Relaxed surfaces of Ti3N (R-3c)

Miller indices refer to the conventional cell with roughly a = 5.1 Å, c = 14.5 Å. A slab's termination, or an adsorbate's site, needn't be the most stable one. Unless it was free, the lattice is the bulk crystal's, which may come from another functional.

A (11-23) slab with Cl added as an adsorbate (ClN16Ti48), relaxed in RPBE with the first 33 atoms held:
65
Lattice="8.9736 0 0 -2.9912 11.0528 0 0 0 23.853" pbc="T T F"
N 5.936 4.743 6.723
N -1.506 7.977 7.037
N 0 2.369 7.052
Ti 5.969 6.609 7.07
Ti 4.519 0.81 7.165
Ti 7.556 0.898 7.177
Ti 1.522 0.978 7.191
Ti 2.881 6.408 7.194
Ti -0.045 6.508 7.232
Ti 4.451 3.768 7.449
Ti 7.525 3.816 7.403
Ti 1.346 3.9 7.489
Ti -0.103 9.426 7.507
Ti 3.015 9.387 7.51
Ti 6.083 9.469 7.551
N 3.008 0.254 8.403
N 1.429 5.767 8.425
Ti 3.051 2.14 9.31
Ti -0.065 2.154 9.315
Ti -1.592 7.685 9.301
Ti 1.514 7.682 9.315
Ti 5.993 2.165 9.369
Ti 4.455 7.686 9.357
N 4.507 3.642 9.496
N 2.994 9.162 9.539
Ti 2.977 5.08 9.638
Ti 5.911 5.171 9.721
Ti 1.502 10.608 9.661
Ti 0.029 5.083 9.781
Ti -1.418 10.672 9.764
Ti 4.417 10.676 9.76
N 7.5 1.493 10.692
N 5.961 7.007 10.661
Ti 7.549 3.331 11.629
Ti 4.452 3.415 11.569
Ti 2.91 8.88 11.581
Ti 6.053 8.868 11.615
Ti 1.508 3.418 11.707
Ti -0.004 8.945 11.686
N -1.502 10.392 11.815
N -0.024 4.857 11.854
Ti 0.025 0.81 11.998
Ti 2.973 0.818 12.032
Ti -1.507 6.337 12
Ti 1.437 6.35 12.034
Ti 4.546 6.348 12.034
Ti 6.076 0.819 12.05
N 3.051 2.725 12.923
N 1.482 8.237 12.931
Ti 1.61 10.126 13.82
Ti 4.363 10.074 13.769
Ti -1.511 10.186 13.827
Ti 3.128 4.59 13.857
Ti 0.047 4.724 13.896
Ti 5.93 4.664 13.932
Ti 4.523 1.989 14.118
Ti 1.599 2.083 14.153
Ti 2.955 7.523 14.159
Ti 0.028 7.674 14.204
N 5.99 0.522 14.313
Ti 7.489 1.888 14.283
N 4.465 6.118 14.283
Ti 5.865 7.557 14.256
N 7.524 3.757 14.62
Cl -1.584 8.549 15.914

A (11-23) slab with Cl added as an adsorbate (ClN16Ti48), relaxed in RPBE with the first 33 atoms held:
65
Lattice="8.9736 0 0 -2.9912 11.0528 0 0 0 23.853" pbc="T T F"
N 5.936 4.743 6.723
N -1.506 7.977 7.037
N 0 2.369 7.052
Ti 5.969 6.609 7.07
Ti 4.519 0.81 7.165
Ti 7.556 0.898 7.177
Ti 1.522 0.978 7.191
Ti 2.881 6.408 7.194
Ti -0.045 6.508 7.232
Ti 4.451 3.768 7.449
Ti 7.525 3.816 7.403
Ti 1.346 3.9 7.489
Ti -0.103 9.426 7.507
Ti 3.015 9.387 7.51
Ti 6.083 9.469 7.551
N 3.008 0.254 8.403
N 1.429 5.767 8.425
Ti 3.051 2.14 9.31
Ti -0.065 2.154 9.315
Ti -1.592 7.685 9.301
Ti 1.514 7.682 9.315
Ti 5.993 2.165 9.369
Ti 4.455 7.686 9.357
N 4.507 3.642 9.496
N 2.994 9.162 9.539
Ti 2.977 5.08 9.638
Ti 5.911 5.171 9.721
Ti 1.502 10.608 9.661
Ti 0.029 5.083 9.781
Ti -1.418 10.672 9.764
Ti 4.417 10.676 9.76
N 7.5 1.493 10.692
N 5.961 7.007 10.661
Ti 7.55 3.331 11.628
Ti 4.46 3.419 11.569
Ti 2.902 8.879 11.598
Ti 6.052 8.884 11.581
Ti 1.516 3.42 11.717
Ti -0.012 8.944 11.718
N -1.496 10.396 11.811
N -0.016 4.856 11.851
Ti 0.038 0.822 11.984
Ti 2.979 0.812 12.043
Ti 6.08 0.812 12.047
Ti -1.509 6.328 11.974
Ti 4.547 6.354 12.031
Ti 1.428 6.362 12.077
N 3.064 2.731 12.928
N 1.481 8.25 12.979
Ti 4.402 10.082 13.756
Ti -1.587 10.158 13.835
Ti 3.15 4.6 13.852
Ti 0.013 4.721 13.894
Ti 5.935 4.699 13.93
Ti 1.613 10.146 13.854
Ti 4.543 1.988 14.109
Ti 1.618 2.084 14.16
Ti 2.987 7.518 14.242
Ti 5.912 7.62 14.166
Ti -0.079 7.669 14.195
N 6.011 0.522 14.307
Ti 7.513 1.873 14.278
N 4.488 6.145 14.287
N 7.505 3.74 14.617
Cl 1.463 8.428 16.02
